Relaxed structures: P4/nmm NdOBr(001) on I-42d CdSnP2(100)

4 cells of NdOBr(001) on 1 of CdSnP2(100), with [110] along [010]; the film is strained by +3.3% and +1.0% in the plane and −3.6% along its normal. The learned potential PET-MAD placed the film on the substrate, for up to three pairs of terminations. DFT then relaxed up to 6 Å on each side of the interface, with the rest of the substrate held and the rest of the film rigid, and the same atoms of each slab alone.

The interface (24 Br, 16 Cd, 24 Nd, 24 O, 32 P and 16 Sn atoms), relaxed in r2SCAN+rVV10:
136
Lattice="5.9115 0 0 0 11.5636 0 0 0 60.48" pbc="T T F"
P 3.879 8.161 7.577
P 2.323 9.686 7.656
Sn 3.438 0.091 9.037
Sn 0.063 8.886 9.046
Cd 3.311 6.327 9.256
Cd 5.4 2.183 9.45
P 1.642 1.321 10.445
P 4.406 4.334 10.474
P 1.308 7.211 10.503
P 4.55 10.14 10.712
Sn 2.901 2.884 11.972
Sn 5.895 5.75 12.009
Cd 2.915 8.645 11.984
Cd 0.101 0.061 12.081
P 1.478 4.336 13.437
P 4.387 1.445 13.484
P 4.48 7.227 13.484
P 1.478 10.118 13.53
Sn 2.956 0 14.962
Cd 0 2.891 14.962
Cd 2.956 5.782 14.962
Sn 0 8.673 14.962
P 1.524 1.445 16.439
P 1.431 7.227 16.439
P 4.434 10.118 16.393
P 4.434 4.336 16.486
Cd 0 0 17.917
Sn 2.956 2.891 17.917
Sn 0 5.782 17.917
Cd 2.956 8.673 17.917
P 1.478 4.336 19.349
P 4.387 1.445 19.395
P 4.48 7.227 19.395
P 1.478 10.118 19.442
Sn 2.956 0 20.873
Cd 0 2.891 20.873
Cd 2.956 5.782 20.873
Sn 0 8.673 20.873
P 4.434 10.118 22.304
P 1.524 1.445 22.351
P 4.434 4.336 22.397
P 1.431 7.227 22.351
Cd 0 0 23.829
Sn 2.956 2.891 23.829
Sn 0 5.782 23.829
Cd 2.956 8.673 23.829
P 4.387 1.445 25.307
P 1.478 4.336 25.26
P 4.48 7.227 25.307
P 1.478 10.118 25.353
Cd 2.834 5.88 26.713
Cd 0.03 2.871 26.824
Sn 0.047 8.671 26.83
Sn 2.989 11.511 26.789
P 4.289 4.379 28.088
P 1.635 1.409 28.277
P 4.437 10.08 28.341
P 1.357 7.151 28.361
Cd 5.617 0.416 29.564
Cd 3.419 8.021 29.6
Sn 2.88 3.082 29.716
Sn 5.43 5.937 29.713
P 0.667 3.938 31.047
P 4.968 2.316 31.107
Br 1.764 1.16 32.539
Br 1.429 7.599 32.604
Br 4.464 10.16 32.582
Br 4.028 4.976 32.722
Nd 4.351 1.629 34.181
Nd 1.366 4.627 34.199
Nd 4.325 7.509 34.321
Nd 1.409 10.304 34.301
O 2.855 3.117 35.29
O 5.822 3.12 35.26
O 2.898 0.215 35.407
O 5.836 0.228 35.36
O 2.83 6.035 35.436
O 5.814 6.025 35.385
O 5.829 8.906 35.448
O 2.872 8.91 35.459
Nd 1.398 1.692 36.466
Nd 4.329 4.548 36.464
Nd 1.377 7.448 36.594
Nd 4.363 10.373 36.578
Br 4.345 1.679 37.998
Br 1.39 4.57 37.998
Br 4.345 7.461 37.998
Br 1.39 10.351 37.998
Br 1.39 1.679 40.008
Br 4.346 4.57 40.008
Br 1.39 7.461 40.008
Br 4.346 10.351 40.008
Nd 4.345 1.679 41.484
Nd 1.389 4.57 41.484
Nd 4.345 7.461 41.484
Nd 1.389 10.352 41.484
O 2.865 0.234 42.619
O 5.823 0.234 42.62
O 2.867 3.125 42.62
O 5.821 3.125 42.619
O 2.865 6.016 42.619
O 5.823 6.016 42.62
O 2.867 8.907 42.62
O 5.821 8.907 42.619
Nd 1.39 1.681 43.755
Nd 4.346 4.572 43.755
Nd 1.39 7.463 43.755
Nd 4.346 10.354 43.755
Br 4.345 1.679 45.232
Br 1.39 4.57 45.232
Br 4.345 7.461 45.232
Br 1.39 10.351 45.232
Br 1.39 1.679 47.242
Br 4.346 4.57 47.242
Br 1.39 7.461 47.242
Br 4.346 10.351 47.242
Nd 4.346 1.682 48.738
Nd 1.39 4.573 48.738
Nd 4.346 7.463 48.738
Nd 1.39 10.354 48.738
O 2.871 0.236 49.942
O 5.828 0.235 49.944
O 2.872 3.126 49.944
O 5.826 3.127 49.942
O 2.871 6.018 49.942
O 5.828 6.017 49.944
O 2.872 8.908 49.944
O 5.826 8.909 49.942
Nd 1.393 1.684 51.141
Nd 4.349 4.575 51.141
Nd 1.393 7.466 51.141
Nd 4.349 10.357 51.141
Br 4.347 1.679 52.739
Br 1.391 4.57 52.739
Br 4.347 7.461 52.739
Br 1.391 10.351 52.739

The strained slab of P4/nmm NdOBr(001) alone (24 Br, 24 Nd and 24 O atoms), relaxed in r2SCAN+rVV10:
72
Lattice="5.9115 0 0 0 11.5636 0 0 0 33.6" pbc="T T F"
Br 1.403 1.666 6.832
Br 4.359 4.557 6.832
Br 1.403 7.448 6.832
Br 4.359 10.339 6.832
Nd 4.359 1.667 8.42
Nd 1.403 4.558 8.42
Nd 4.359 7.449 8.42
Nd 1.403 10.34 8.42
O 2.881 0.222 9.555
O 5.837 0.221 9.555
O 2.881 3.112 9.555
O 5.837 3.112 9.555
O 2.881 6.003 9.555
O 5.837 6.003 9.555
O 2.881 8.894 9.555
O 5.837 8.894 9.555
Nd 1.403 1.667 10.697
Nd 4.359 4.558 10.697
Nd 1.403 7.449 10.697
Nd 4.359 10.34 10.697
Br 4.359 1.666 12.178
Br 1.403 4.557 12.178
Br 4.359 7.448 12.178
Br 1.403 10.339 12.178
Br 1.404 1.666 14.188
Br 4.359 4.557 14.188
Br 1.404 7.448 14.188
Br 4.359 10.339 14.188
Nd 4.358 1.667 15.664
Nd 1.403 4.558 15.664
Nd 4.358 7.449 15.664
Nd 1.403 10.339 15.664
O 2.879 0.221 16.799
O 5.836 0.222 16.8
O 2.881 3.113 16.8
O 5.834 3.112 16.799
O 2.879 6.003 16.799
O 5.836 6.004 16.8
O 2.881 8.895 16.8
O 5.834 8.894 16.799
Nd 1.403 1.669 17.936
Nd 4.359 4.56 17.936
Nd 1.403 7.451 17.936
Nd 4.359 10.342 17.936
Br 4.359 1.666 19.412
Br 1.403 4.557 19.412
Br 4.359 7.448 19.412
Br 1.403 10.339 19.412
Br 1.404 1.666 21.422
Br 4.359 4.557 21.422
Br 1.404 7.448 21.422
Br 4.359 10.339 21.422
Nd 4.359 1.669 22.918
Nd 1.404 4.56 22.918
Nd 4.359 7.451 22.918
Nd 1.404 10.342 22.918
O 2.884 0.224 24.122
O 5.841 0.222 24.124
O 2.885 3.113 24.124
O 5.84 3.115 24.122
O 2.884 6.006 24.122
O 5.841 6.004 24.124
O 2.885 8.895 24.124
O 5.84 8.896 24.122
Nd 1.407 1.671 25.321
Nd 4.362 4.562 25.321
Nd 1.407 7.453 25.321
Nd 4.362 10.344 25.321
Br 4.36 1.666 26.919
Br 1.404 4.557 26.919
Br 4.36 7.448 26.919
Br 1.404 10.339 26.919
